Relaxed crystal structures

Na2MgSi5O12 (P2/c), relaxed in r2SCAN:
{"group": "P2/c", "cell": {"a": 5.272, "b": 8.628, "c": 9.236, "beta": 104.62}, "sites": [["Na", "2e", 0, 0.052, 0.25], ["Na", "2f", 0.5, 0.4571, 0.25], ["Mg", "2e", 0, 0.6554, 0.25], ["Si", "2f", 0.5, 0.847, 0.25], ["Si", "4g", 0.1989, 0.3352, 0.4628], ["Si", "4g", 0.3182, 0.1515, 0.0449], ["O", "4g", 0.0855, 0.2472, 0.0924], ["O", "4g", 0.1929, 0.4941, 0.9018], ["O", "4g", 0.2605, 0.1558, 0.8621], ["O", "4g", 0.3005, 0.307, 0.6439], ["O", "4g", 0.3168, 0.0151, 0.6243], ["O", "4g", 0.3994, 0.2336, 0.3872]]}

K2MgTi5O12 (Amm2), relaxed in r2SCAN:
{"group": "Amm2", "cell": {"a": 8.916, "b": 3.794, "c": 15.794}, "sites": [["K", "2a", 0, 0, 0.732], ["K", "2b", 0.5, 0, 0.7612], ["Mg", "2a", 0, 0, 0.0598], ["Ti", "4c", 0.326, 0, 0.0722], ["Ti", "4c", 0.1636, 0, 0.436], ["Ti", "2b", 0.5, 0, 0.4397], ["O", "2a", 0, 0, 0.5236], ["O", "4c", 0.3323, 0, 0.5356], ["O", "4c", 0.1767, 0, 0.965], ["O", "2b", 0.5, 0, 0.9682], ["O", "4c", 0.1748, 0, 0.1414], ["O", "2b", 0.5, 0, 0.139], ["O", "2a", 0, 0, 0.3617], ["O", "4c", 0.3383, 0, 0.3669]]}

K4MgCr3O12 (P-3), relaxed in r2SCAN:
{"group": "P-3", "cell": {"a": 10.1, "c": 7.452}, "sites": [["K", "6g", 0.278, 0.9773, 0.2088], ["K", "2d", "1/3", "2/3", 0.5212], ["Mg", "2d", "1/3", "2/3", 0.0326], ["Cr", "6g", 0.3805, 0.3649, 0.2394], ["O", "6g", 0.3539, 0.5136, 0.2118], ["O", "6g", 0.5395, 0.3943, 0.1385], ["O", "6g", 0.2357, 0.2162, 0.1513], ["O", "6g", 0.3903, 0.3317, 0.4503]]}

Na4MgCr3O12 (I-4), relaxed in r2SCAN:
{"group": "I-4", "cell": {"a": 7.1, "c": 20.37}, "sites": [["Na", "2b", 0, 0, 0.5], ["Na", "2d", 0, 0.5, 0.75], ["Na", "8g", 0.2357, 0.2476, 0.1261], ["Mg", "4e", 0, 0, 0.2258], ["Na", "4f", 0, 0.5, 0.0206], ["Cr", "2a", 0, 0, 0], ["Cr", "2c", 0, 0.5, 0.25], ["Cr", "8g", 0.6522, 0.2515, 0.1347], ["O", "8g", 0.0431, 0.1867, 0.0447], ["O", "8g", 0.039, 0.3031, 0.2095], ["O", "8g", 0.5089, 0.3034, 0.1972], ["O", "8g", 0.5197, 0.2099, 0.0703], ["O", "8g", 0.7788, 0.4309, 0.1151], ["O", "8g", 0.7739, 0.0638, 0.1592]]}

Na4MgCr3O12 (C2/c), relaxed in r2SCAN:
{"group": "C2/c", "cell": {"a": 11.874, "b": 13.88, "c": 6.919, "beta": 113.83}, "sites": [["Na", "4b", 0, 0.5, 0], ["Na", "4e", 0, 1.0248, 0.25], ["Mg", "4e", 0, 0.2775, 0.25], ["Na", "8f", 0.3041, 0.6576, 0.3957], ["Cr", "4e", 0, 0.6753, 0.25], ["Cr", "8f", 0.218, 0.8811, 0.1076], ["O", "8f", 0.4727, 0.7621, 0.5313], ["O", "8f", 0.1137, 0.602, 0.2894], ["O", "8f", 0.366, 0.669, 0.1252], ["O", "8f", 0.1345, 0.3893, 0.3525], ["O", "8f", 0.2087, 0.8144, 0.2898], ["O", "8f", 0.3462, 0.4864, 0.392]]}

KNa3MgCr3O12 (C2/c), no spin, relaxed in r2SCAN:
{"group": "C2/c", "cell": {"a": 12.003, "b": 14.258, "c": 6.992, "beta": 114.14}, "sites": [["K", "4b", 0, 0.5, 0], ["Na", "4e", 0, 1.0266, 0.25], ["Mg", "4e", 0, 0.2725, 0.25], ["Na", "8f", 0.3054, 0.6581, 0.3962], ["Cr", "4e", 0, 0.6865, 0.25], ["Cr", "8f", 0.218, 0.8792, 0.1076], ["O", "8f", 0.4761, 0.7537, 0.5324], ["O", "8f", 0.1145, 0.616, 0.3011], ["O", "8f", 0.367, 0.6672, 0.1259], ["O", "8f", 0.1356, 0.3822, 0.3529], ["O", "8f", 0.2074, 0.8148, 0.2874], ["O", "8f", 0.3407, 0.4836, 0.3892]]}

NaMg4(AsO4)3 (I-42d), relaxed in r2SCAN:
{"group": "I-42d", "cell": {"a": 6.81, "c": 19.164}, "sites": [["Na", "4b", 0, 0, 0.5], ["Mg", "8d", 0.2428, 0.25, 0.125], ["Mg", "8c", 0, 0, 0.2293], ["As", "4a", 0, 0, 0], ["As", "8d", 0.6551, 0.25, 0.125], ["O", "16e", 0.0579, 0.2067, 0.0441], ["O", "16e", 0.4923, 0.2966, 0.1905], ["O", "16e", 0.224, 0.5462, 0.0991]]}

Na4MgCr3O12 (Cc), relaxed in r2SCAN:
{"group": "Cc", "cell": {"a": 12.621, "b": 13.204, "c": 6.851, "beta": 113.99}, "sites": [["Na", "4a", 0, 0.5069, 0.01], ["Na", "4a", 0.0215, 0.9613, 0.2703], ["Na", "4a", 0.0147, 0.2719, 0.2315], ["Mg", "4a", 0.3082, 0.6643, 0.3704], ["Na", "4a", 0.7497, 0.6536, 0.1578], ["Cr", "4a", 0.0311, 0.7112, 0.2446], ["Cr", "4a", 0.2459, 0.8897, 0.1269], ["Cr", "4a", 0.7878, 0.9027, 0.3722], ["O", "4a", 0.4733, 0.7165, 0.529], ["O", "4a", 0.5699, 0.7165, 0.9543], ["O", "4a", 0.1358, 0.6432, 0.2252], ["O", "4a", 0.9395, 0.6277, 0.2569], ["O", "4a", 0.3439, 0.6618, 0.0968], ["O", "4a", 0.6781, 0.6729, 0.4084], ["O", "4a", 0.1505, 0.4216, 0.3056], ["O", "4a", 0.8781, 0.4189, 0.1521], ["O", "4a", 0.2591, 0.8175, 0.3312], ["O", "4a", 0.8058, 0.84, 0.1807], ["O", "4a", 0.3598, 0.512, 0.4103], ["O", "4a", 0.668, 0.4909, 0.1226]]}

Na4MgCr3O12 (Ia-3), relaxed in r2SCAN:
{"group": "Ia-3", "cell": {"a": 12.544}, "sites": [["Mg", "8a", 0, 0, 0], ["Na", "8b", 0.25, 0.25, 0.25], ["Na", "24d", 0.1347, 0, 0.25], ["Cr", "24d", 0.3866, 0, 0.25], ["O", "48e", 0.9663, 0.0504, 0.1566], ["O", "48e", 0.1965, 0.3082, 0.088]]}
